Relaxed structures: P4/nmm SnO(001) on F-43m ZnTe(100)

5 cells of SnO(001) on 4 of ZnTe(100), with [2-10] along [01-1]; the film is strained by +1.4% and +1.4% in the plane and −0.3% along its normal. The learned potential PET-MAD placed the film on the substrate, for up to three pairs of terminations. DFT then relaxed up to 6 Å on each side of the interface, with the rest of the substrate held and the rest of the film rigid, and the same atoms of each slab alone.

The interface (50 O, 50 Sn, 24 Te and 24 Zn atoms), relaxed in r2SCAN+rVV10:
148
Lattice="0 8.606 0 -8.606 0 0 0 0 53.76" pbc="T T F"
Zn -0.003 0.005 6.688
Te -4.299 1.874 6.732
Te -8.604 2.439 6.735
Zn -4.306 4.308 6.688
Te -8.602 6.177 6.732
Te -4.301 6.742 6.735
Zn -6.45 2.152 8.325
Zn -2.15 2.154 8.327
Zn -6.452 6.457 8.327
Zn -2.147 6.455 8.325
Te -6.468 0.002 9.863
Te -2.138 0 9.862
Te -6.441 4.303 9.862
Te -2.165 4.304 9.863
Zn -4.303 0 11.387
Zn 0 0 11.387
Zn -4.303 4.303 11.387
Zn 0 4.303 11.387
Te -4.303 2.151 12.909
Te 0 2.151 12.909
Te -4.303 6.455 12.909
Te 0 6.455 12.909
Zn -6.455 2.151 14.43
Zn -2.151 2.151 14.43
Zn -6.455 6.455 14.43
Zn -2.151 6.455 14.43
Te -6.455 0 15.951
Te -2.151 0 15.951
Te -6.455 4.303 15.951
Te -2.151 4.303 15.951
Zn -4.303 0 17.473
Zn 0 0 17.473
Zn -4.303 4.303 17.473
Zn 0 4.303 17.473
Te -4.325 2.143 19.005
Te -8.601 2.159 19.02
Te -8.565 6.447 18.967
Te -4.312 6.462 18.973
Zn -2.128 6.512 20.427
Zn -2.172 2.222 20.523
Zn -6.439 6.392 20.538
Zn -6.459 2.086 20.587
Te -2.066 0.026 22.021
Te -2.212 4.431 22.045
Te -6.047 4.25 22.106
Te -6.81 8.503 22.134
Zn -8.424 4.654 22.786
Zn -4.41 8.142 22.767
Sn -4.491 7.016 25.427
Sn -1.017 0.133 25.489
Sn -6.235 1.853 25.471
Sn -2.866 3.471 25.466
Sn -8.053 5.305 25.505
O -6.261 6.174 26.424
O -3.727 5.291 26.52
O -5.323 0.072 26.564
O -7.169 3.649 26.575
O -1.156 4.412 26.589
O -2.784 7.821 26.56
O -7.879 1.008 26.704
O -1.93 1.794 26.694
O -4.584 2.68 26.729
O -0.202 6.966 26.67
Sn -5.426 4.464 27.695
Sn -1.991 6.123 27.722
Sn -7.045 7.852 27.724
Sn -3.659 0.93 27.766
Sn -0.232 2.717 27.767
Sn -1.089 0.116 30.241
Sn -6.253 1.837 30.241
Sn -2.81 3.558 30.241
Sn -7.974 5.279 30.241
Sn -4.532 7 30.241
O -5.393 0.115 31.379
O -7.974 0.974 31.378
O -1.95 1.836 31.379
O -4.531 2.695 31.378
O -7.114 3.557 31.379
O -1.089 4.417 31.378
O -3.672 5.278 31.379
O -6.253 6.138 31.378
O -0.229 7 31.379
O -2.81 7.859 31.378
Sn -3.67 0.975 32.514
Sn -0.228 2.696 32.514
Sn -5.391 4.417 32.514
Sn -1.949 6.138 32.514
Sn -7.112 7.859 32.514
Sn -1.089 0.116 34.999
Sn -6.253 1.837 34.999
Sn -2.81 3.558 34.999
Sn -7.974 5.279 34.999
Sn -4.532 7 34.999
O -5.393 0.115 36.137
O -7.974 0.974 36.136
O -1.95 1.836 36.137
O -4.531 2.695 36.136
O -7.114 3.557 36.137
O -1.089 4.417 36.136
O -3.672 5.278 36.137
O -6.253 6.138 36.136
O -0.229 7 36.137
O -2.81 7.859 36.136
Sn -3.67 0.975 37.272
Sn -0.228 2.696 37.272
Sn -5.391 4.417 37.272
Sn -1.949 6.138 37.272
Sn -7.112 7.859 37.272
Sn -1.089 0.116 39.757
Sn -6.253 1.837 39.757
Sn -2.81 3.558 39.757
Sn -7.974 5.279 39.757
Sn -4.532 7 39.757
O -5.393 0.115 40.895
O -7.974 0.974 40.894
O -1.95 1.836 40.895
O -4.531 2.695 40.894
O -7.114 3.557 40.895
O -1.089 4.417 40.894
O -3.672 5.278 40.895
O -6.253 6.138 40.894
O -0.229 7 40.895
O -2.81 7.859 40.894
Sn -3.67 0.975 42.029
Sn -0.228 2.696 42.029
Sn -5.391 4.417 42.029
Sn -1.949 6.138 42.029
Sn -7.112 7.859 42.029
Sn -1.085 0.119 44.655
Sn -6.248 1.84 44.655
Sn -2.806 3.561 44.655
Sn -7.969 5.282 44.655
Sn -4.527 7.003 44.655
O -5.388 0.118 45.795
O -7.973 0.981 45.792
O -1.945 1.839 45.795
O -4.53 2.702 45.792
O -7.109 3.561 45.795
O -1.088 4.423 45.792
O -3.667 5.282 45.795
O -6.252 6.144 45.792
O -0.224 7.003 45.795
O -2.809 7.865 45.792
Sn -3.666 0.981 46.936
Sn -0.224 2.702 46.936
Sn -5.387 4.423 46.936
Sn -1.945 6.145 46.936
Sn -7.108 7.866 46.936

The strained slab of P4/nmm SnO(001) alone (50 O and 50 Sn atoms), relaxed in r2SCAN+rVV10:
100
Lattice="0 8.606 0 -8.606 0 0 0 0 35.84" pbc="T T F"
Sn -1.075 0.117 7.191
Sn -6.239 1.836 7.19
Sn -2.797 3.558 7.189
Sn -7.96 5.279 7.19
Sn -4.516 6.999 7.19
O -5.378 0.115 8.332
O -7.96 0.976 8.333
O -1.936 1.838 8.332
O -4.518 2.697 8.33
O -7.099 3.558 8.331
O -1.075 4.419 8.329
O -3.656 5.279 8.333
O -6.239 6.139 8.329
O -0.214 7.001 8.331
O -2.796 7.861 8.331
Sn -3.657 0.976 9.468
Sn -0.215 2.699 9.469
Sn -5.378 4.418 9.468
Sn -1.935 6.14 9.468
Sn -7.099 7.86 9.469
Sn -1.077 0.112 12.026
Sn -6.241 1.833 12.026
Sn -2.798 3.554 12.026
Sn -7.962 5.275 12.026
Sn -4.52 6.996 12.026
O -5.381 0.111 13.164
O -7.962 0.97 13.163
O -1.938 1.832 13.164
O -4.519 2.691 13.163
O -7.102 3.553 13.164
O -1.077 4.412 13.163
O -3.659 5.274 13.164
O -6.24 6.133 13.163
O -0.217 6.995 13.164
O -2.798 7.855 13.163
Sn -3.658 0.97 14.298
Sn -0.216 2.692 14.298
Sn -5.379 4.413 14.298
Sn -1.937 6.134 14.298
Sn -7.101 7.855 14.298
Sn -1.077 0.112 16.784
Sn -6.241 1.833 16.784
Sn -2.798 3.554 16.784
Sn -7.962 5.275 16.784
Sn -4.52 6.996 16.784
O -5.381 0.111 17.922
O -7.962 0.97 17.921
O -1.938 1.832 17.922
O -4.519 2.691 17.921
O -7.102 3.553 17.922
O -1.077 4.412 17.921
O -3.659 5.274 17.922
O -6.24 6.133 17.921
O -0.217 6.995 17.922
O -2.798 7.855 17.921
Sn -3.658 0.97 19.056
Sn -0.216 2.692 19.056
Sn -5.379 4.413 19.056
Sn -1.937 6.134 19.056
Sn -7.101 7.855 19.056
Sn -1.077 0.112 21.541
Sn -6.241 1.833 21.541
Sn -2.798 3.554 21.541
Sn -7.962 5.275 21.541
Sn -4.52 6.996 21.541
O -5.381 0.111 22.68
O -7.962 0.97 22.678
O -1.938 1.832 22.68
O -4.519 2.691 22.678
O -7.102 3.553 22.68
O -1.077 4.412 22.678
O -3.659 5.274 22.68
O -6.24 6.133 22.678
O -0.217 6.995 22.68
O -2.798 7.855 22.678
Sn -3.658 0.97 23.814
Sn -0.216 2.692 23.814
Sn -5.379 4.413 23.814
Sn -1.937 6.134 23.814
Sn -7.101 7.855 23.814
Sn -1.073 0.115 26.44
Sn -6.236 1.836 26.44
Sn -2.794 3.557 26.44
Sn -7.957 5.278 26.44
Sn -4.515 6.999 26.44
O -5.376 0.114 27.579
O -7.961 0.977 27.577
O -1.933 1.835 27.579
O -4.518 2.698 27.577
O -7.097 3.557 27.579
O -1.076 4.419 27.577
O -3.655 5.278 27.579
O -6.24 6.14 27.577
O -0.212 6.999 27.579
O -2.797 7.861 27.577
Sn -3.654 0.977 28.721
Sn -0.211 2.698 28.721
Sn -5.375 4.419 28.721
Sn -1.933 6.141 28.721
Sn -7.096 7.862 28.721

The interface (50 O, 50 Sn, 24 Te and 24 Zn atoms), relaxed in r2SCAN+rVV10:
148
Lattice="0 8.606 0 -8.606 0 0 0 0 57.6" pbc="T T F"
Te -4.298 2.135 6.735
Te -8.601 6.438 6.735
Zn -5.872 2.158 8.662
Zn -2.727 2.161 8.666
Zn -7.03 6.464 8.666
Zn -1.569 6.461 8.662
Te -6.455 0.009 10.057
Te -2.15 0.004 10.055
Te -6.453 4.307 10.055
Te -2.152 4.312 10.057
Zn 0 0.021 11.596
Zn -8.605 4.281 11.593
Zn -4.303 4.324 11.596
Zn -4.302 8.584 11.593
Te -4.303 2.151 13.107
Te 0 2.151 13.107
Te -4.303 6.455 13.107
Te 0 6.455 13.107
Zn -6.455 2.151 14.629
Zn -2.151 2.151 14.629
Zn -6.455 6.455 14.629
Zn -2.151 6.455 14.629
Te -6.455 0 16.15
Te -2.151 0 16.15
Te -6.455 4.303 16.15
Te -2.151 4.303 16.15
Zn -4.303 0 17.671
Zn 0 0 17.671
Zn -4.303 4.303 17.671
Zn 0 4.303 17.671
Te -4.303 2.151 19.193
Te 0 2.151 19.193
Te -4.303 6.455 19.193
Te 0 6.455 19.193
Zn -2.174 2.146 20.716
Zn -6.432 2.154 20.717
Zn -6.476 6.459 20.716
Zn -2.131 6.451 20.713
Te -6.476 0.004 22.262
Te -6.423 4.308 22.258
Te -2.129 4.301 22.253
Te -2.183 8.598 22.257
Zn -0.036 0.587 23.658
Zn -8.57 3.72 23.656
Zn -4.264 4.888 23.679
Zn -4.336 8.015 23.683
Te -0.037 2.156 25.59
Te -4.304 6.449 25.623
Sn -8.544 6.388 29.245
Sn -1.67 1.216 29.263
Sn -6.811 2.953 29.262
Sn -3.384 4.654 29.255
Sn -5.099 8.126 29.26
O -3.384 0.361 30.418
O -5.959 1.234 30.41
O -8.544 2.084 30.387
O -2.522 2.938 30.404
O -5.097 3.811 30.415
O -7.681 4.676 30.394
O -1.661 5.518 30.381
O -4.241 6.389 30.378
O -6.822 7.258 30.383
O -0.801 8.099 30.396
Sn -7.686 0.365 31.524
Sn -4.24 2.087 31.545
Sn -0.797 3.806 31.522
Sn -5.961 5.538 31.523
Sn -2.521 7.237 31.524
Sn -1.66 1.225 33.983
Sn -6.824 2.947 33.983
Sn -3.381 4.668 33.983
Sn -8.545 6.389 33.983
Sn -5.102 8.11 33.983
O -3.381 0.363 35.12
O -5.963 1.224 35.122
O -8.544 2.084 35.12
O -2.521 2.946 35.122
O -5.102 3.805 35.12
O -7.685 4.667 35.122
O -1.66 5.526 35.12
O -4.242 6.388 35.122
O -6.823 7.247 35.12
O -0.8 8.109 35.122
Sn -7.683 0.363 36.256
Sn -4.241 2.084 36.256
Sn -0.798 3.805 36.256
Sn -5.962 5.527 36.256
Sn -2.52 7.248 36.256
Sn -1.66 1.225 38.741
Sn -6.824 2.947 38.741
Sn -3.381 4.668 38.741
Sn -8.545 6.389 38.741
Sn -5.102 8.11 38.741
O -3.381 0.363 39.878
O -5.963 1.224 39.88
O -8.544 2.084 39.878
O -2.521 2.946 39.88
O -5.102 3.805 39.878
O -7.685 4.667 39.88
O -1.66 5.526 39.878
O -4.242 6.388 39.88
O -6.823 7.247 39.878
O -0.8 8.109 39.88
Sn -7.683 0.363 41.014
Sn -4.241 2.084 41.014
Sn -0.798 3.805 41.014
Sn -5.962 5.527 41.014
Sn -2.52 7.248 41.014
Sn -1.66 1.225 43.499
Sn -6.824 2.947 43.499
Sn -3.381 4.668 43.499
Sn -8.545 6.389 43.499
Sn -5.102 8.11 43.499
O -3.381 0.363 44.636
O -5.963 1.224 44.637
O -8.544 2.084 44.636
O -2.521 2.946 44.637
O -5.102 3.805 44.636
O -7.685 4.667 44.637
O -1.66 5.526 44.636
O -4.242 6.388 44.637
O -6.823 7.247 44.636
O -0.8 8.109 44.637
Sn -7.683 0.363 45.772
Sn -4.241 2.084 45.772
Sn -0.798 3.805 45.772
Sn -5.962 5.527 45.772
Sn -2.52 7.248 45.772
Sn -1.655 1.228 48.398
Sn -6.819 2.95 48.398
Sn -3.377 4.671 48.398
Sn -8.54 6.392 48.398
Sn -5.098 8.113 48.398
O -3.38 0.369 49.534
O -5.958 1.228 49.537
O -8.543 2.09 49.534
O -2.516 2.949 49.537
O -5.101 3.812 49.534
O -7.68 4.67 49.537
O -1.659 5.533 49.534
O -4.237 6.391 49.537
O -6.822 7.254 49.534
O -0.795 8.113 49.537
Sn -7.679 0.37 50.678
Sn -4.237 2.091 50.678
Sn -0.794 3.812 50.678
Sn -5.958 5.533 50.678
Sn -2.515 7.254 50.678
